Relaxed structures from a DFT study of Al(CH3)Cl2 adsorbed on Cu(111)

They can include metastable forms and reference structures, such as a clean host or a free molecule. Learned potentials proposed many of the starting structures, and made any amorphous part.

A slab (AlCCl2Cu64H3), relaxed in rev-vdW-DF2 with the first 32 atoms held:
71
Lattice="10.2041 0 0 -5.102 8.837 0 0 0 25" pbc="T T F"
Cu 1.276 0.736 6
Cu 3.826 0.736 6
Cu 6.378 0.736 6
Cu 8.929 0.736 6
Cu 0 2.946 6
Cu 2.551 2.946 6
Cu 5.102 2.946 6
Cu 7.653 2.946 6
Cu -1.276 5.155 6
Cu 1.275 5.155 6
Cu 3.826 5.155 6
Cu 6.378 5.155 6
Cu -2.551 7.364 6
Cu 0 7.364 6
Cu 2.551 7.364 6
Cu 5.102 7.364 6
Cu 0 0 8.083
Cu 2.551 0 8.083
Cu 5.102 0 8.083
Cu 7.653 0 8.083
Cu -1.276 2.209 8.083
Cu 1.275 2.209 8.083
Cu 3.826 2.209 8.083
Cu 6.378 2.209 8.083
Cu -2.551 4.418 8.083
Cu 0 4.418 8.083
Cu 2.551 4.418 8.083
Cu 5.102 4.418 8.083
Cu -3.827 6.628 8.083
Cu -1.276 6.628 8.083
Cu 1.276 6.628 8.083
Cu 3.826 6.628 8.083
Cu 5.068 1.493 10.142
Cu 7.625 1.489 10.131
Cu -1.31 3.699 10.143
Cu 3.795 3.7 10.142
Cu 6.343 3.702 10.142
Cu -2.586 5.911 10.142
Cu -0.033 5.91 10.144
Cu -1.31 8.121 10.142
Cu 1.244 8.123 10.143
Cu -0.018 1.492 10.152
Cu 2.507 1.488 10.167
Cu 1.241 3.7 10.151
Cu 2.518 5.912 10.151
Cu 5.067 5.923 10.167
Cu -3.873 8.127 10.193
Cu 3.801 8.107 10.152
Cu 3.806 0.757 12.188
Cu 6.339 0.763 12.201
Cu 8.881 0.765 12.187
Cu -0.058 2.987 12.199
Cu 2.514 2.991 12.195
Cu 5.065 2.967 12.2
Cu 7.611 2.967 12.201
Cu -1.312 5.176 12.208
Cu 1.227 5.183 12.213
Cu 3.769 5.165 12.195
Cu 6.349 5.163 12.189
Cu -2.566 7.372 12.183
Cu -0.036 7.385 12.208
Cu 2.486 7.393 12.199
Cu 1.237 0.78 12.293
Cu 5.045 7.376 12.296
Al 9.833 0.229 14.452
Cl 1.682 1.057 14.758
Cl 4.998 6.87 14.765
H 7.517 0.574 15.501
H 8.432 2.106 15.493
C 8.51 1.021 15.657
H 8.817 0.843 16.7

A slab (AlCCl2Cu64H3), relaxed in rev-vdW-DF2 with the first 32 atoms held:
71
Lattice="10.2041 0 0 -5.102 8.837 0 0 0 25" pbc="T T F"
Cu 1.276 0.736 6
Cu 3.826 0.736 6
Cu 6.378 0.736 6
Cu 8.929 0.736 6
Cu 0 2.946 6
Cu 2.551 2.946 6
Cu 5.102 2.946 6
Cu 7.653 2.946 6
Cu -1.276 5.155 6
Cu 1.275 5.155 6
Cu 3.826 5.155 6
Cu 6.378 5.155 6
Cu -2.551 7.364 6
Cu 0 7.364 6
Cu 2.551 7.364 6
Cu 5.102 7.364 6
Cu 0 0 8.083
Cu 2.551 0 8.083
Cu 5.102 0 8.083
Cu 7.653 0 8.083
Cu -1.276 2.209 8.083
Cu 1.275 2.209 8.083
Cu 3.826 2.209 8.083
Cu 6.378 2.209 8.083
Cu -2.551 4.418 8.083
Cu 0 4.418 8.083
Cu 2.551 4.418 8.083
Cu 5.102 4.418 8.083
Cu -3.827 6.628 8.083
Cu -1.276 6.628 8.083
Cu 1.276 6.628 8.083
Cu 3.826 6.628 8.083
Cu -0.03 1.491 10.131
Cu 7.618 1.494 10.145
Cu -1.306 3.7 10.143
Cu 6.345 3.702 10.142
Cu -2.585 5.913 10.144
Cu -0.037 5.908 10.139
Cu 2.519 5.907 10.146
Cu 5.069 5.907 10.141
Cu -3.863 8.116 10.133
Cu 1.242 8.119 10.147
Cu 3.798 8.121 10.147
Cu 2.535 1.502 10.178
Cu 5.058 1.484 10.167
Cu 1.251 3.693 10.16
Cu 3.782 3.697 10.166
Cu -1.312 8.129 10.16
Cu 1.224 0.752 12.18
Cu 6.358 0.759 12.191
Cu 8.889 0.757 12.2
Cu -0.065 2.959 12.197
Cu 5.085 2.983 12.183
Cu 7.614 2.97 12.209
Cu -1.323 5.175 12.2
Cu 1.225 5.195 12.186
Cu 3.794 5.196 12.194
Cu 6.335 5.18 12.209
Cu -2.611 7.372 12.197
Cu -0.034 7.369 12.19
Cu 2.517 7.389 12.207
Cu 5.056 7.385 12.206
Cu 3.789 0.744 12.29
Cu 2.494 2.979 12.291
Al 2.152 1.276 14.445
Cl 2.429 3.475 14.745
Cl 4.215 0.465 14.753
H -0.16 0.937 15.502
H -4.344 8.244 15.517
C 0.835 0.495 15.664
H 1.143 0.688 16.703

A slab (AlCCl2Cu64H3), relaxed in rev-vdW-DF2 with the first 32 atoms held:
71
Lattice="10.2041 0 0 -5.102 8.837 0 0 0 25" pbc="T T F"
Cu 1.276 0.736 6
Cu 3.826 0.736 6
Cu 6.378 0.736 6
Cu 8.929 0.736 6
Cu 0 2.946 6
Cu 2.551 2.946 6
Cu 5.102 2.946 6
Cu 7.653 2.946 6
Cu -1.276 5.155 6
Cu 1.275 5.155 6
Cu 3.826 5.155 6
Cu 6.378 5.155 6
Cu -2.551 7.364 6
Cu 0 7.364 6
Cu 2.551 7.364 6
Cu 5.102 7.364 6
Cu 0 0 8.083
Cu 2.551 0 8.083
Cu 5.102 0 8.083
Cu 7.653 0 8.083
Cu -1.276 2.209 8.083
Cu 1.275 2.209 8.083
Cu 3.826 2.209 8.083
Cu 6.378 2.209 8.083
Cu -2.551 4.418 8.083
Cu 0 4.418 8.083
Cu 2.551 4.418 8.083
Cu 5.102 4.418 8.083
Cu -3.827 6.628 8.083
Cu -1.276 6.628 8.083
Cu 1.276 6.628 8.083
Cu 3.826 6.628 8.083
Cu -0.033 1.492 10.144
Cu 7.618 1.492 10.142
Cu -1.31 3.703 10.142
Cu 1.244 3.704 10.143
Cu -0.035 5.911 10.142
Cu 2.523 5.908 10.131
Cu -1.307 8.119 10.142
Cu 1.241 8.12 10.142
Cu 3.791 8.117 10.143
Cu 2.518 1.494 10.151
Cu 5.067 1.504 10.167
Cu 3.801 3.688 10.152
Cu 6.331 3.709 10.193
Cu -2.596 5.906 10.167
Cu 5.084 5.911 10.152
Cu -3.861 8.118 10.151
Cu 3.769 0.746 12.195
Cu 6.349 0.745 12.189
Cu 1.227 0.764 12.213
Cu 8.892 0.757 12.208
Cu -0.037 2.967 12.207
Cu 2.485 2.975 12.199
Cu 7.638 2.954 12.183
Cu -1.297 5.175 12.188
Cu 1.236 5.181 12.201
Cu 3.778 5.183 12.185
Cu -2.589 7.409 12.195
Cu -0.037 7.386 12.2
Cu 2.508 7.385 12.201
Cu 5.044 7.406 12.2
Cu 5.044 2.958 12.295
Cu 6.338 5.198 12.295
Al 4.718 4.641 14.45
Cl 5.003 2.446 14.761
Cl 6.766 5.483 14.759
H 2.398 4.957 15.494
H 3.294 6.5 15.496
C 3.385 5.415 15.655
H 3.69 5.237 16.699

A slab (AlCCl2Cu64H3), relaxed in rev-vdW-DF2 with the first 32 atoms held:
71
Lattice="10.2041 0 0 -5.102 8.837 0 0 0 25" pbc="T T F"
Cu 1.276 0.736 6
Cu 3.826 0.736 6
Cu 6.378 0.736 6
Cu 8.929 0.736 6
Cu 0 2.946 6
Cu 2.551 2.946 6
Cu 5.102 2.946 6
Cu 7.653 2.946 6
Cu -1.276 5.155 6
Cu 1.275 5.155 6
Cu 3.826 5.155 6
Cu 6.378 5.155 6
Cu -2.551 7.364 6
Cu 0 7.364 6
Cu 2.551 7.364 6
Cu 5.102 7.364 6
Cu 0 0 8.083
Cu 2.551 0 8.083
Cu 5.102 0 8.083
Cu 7.653 0 8.083
Cu -1.276 2.209 8.083
Cu 1.275 2.209 8.083
Cu 3.826 2.209 8.083
Cu 6.378 2.209 8.083
Cu -2.551 4.418 8.083
Cu 0 4.418 8.083
Cu 2.551 4.418 8.083
Cu 5.102 4.418 8.083
Cu -3.827 6.628 8.083
Cu -1.276 6.628 8.083
Cu 1.276 6.628 8.083
Cu 3.826 6.628 8.083
Cu -0.035 1.49 10.142
Cu 2.519 1.491 10.142
Cu 5.068 1.492 10.138
Cu 7.617 1.492 10.14
Cu -1.314 3.7 10.142
Cu 1.242 3.699 10.147
Cu 3.796 3.701 10.144
Cu 6.34 3.701 10.136
Cu -2.579 5.923 10.148
Cu -0.037 5.91 10.149
Cu 1.241 8.123 10.14
Cu 2.519 5.91 10.151
Cu 5.061 5.926 10.151
Cu -3.861 8.108 10.192
Cu -1.322 8.115 10.163
Cu 3.805 8.113 10.165
Cu 1.233 0.793 12.181
Cu 3.789 0.781 12.187
Cu 6.332 0.767 12.199
Cu 8.879 0.783 12.186
Cu -0.044 2.975 12.209
Cu 2.51 2.974 12.213
Cu 5.059 2.967 12.205
Cu 7.605 2.97 12.203
Cu -1.315 5.158 12.196
Cu 1.233 5.171 12.208
Cu 3.778 5.16 12.196
Cu 6.334 5.171 12.177
Cu -0.023 7.386 12.192
Cu 2.486 7.383 12.192
Cu -2.574 7.379 12.29
Cu 5.04 7.385 12.298
Al 6.333 6.24 14.442
Cl -2.106 7.582 14.744
Cl 4.601 7.624 14.751
H 5.404 4.102 15.513
H 7.188 4.072 15.514
C 6.307 4.713 15.665
H 6.311 5.08 16.704
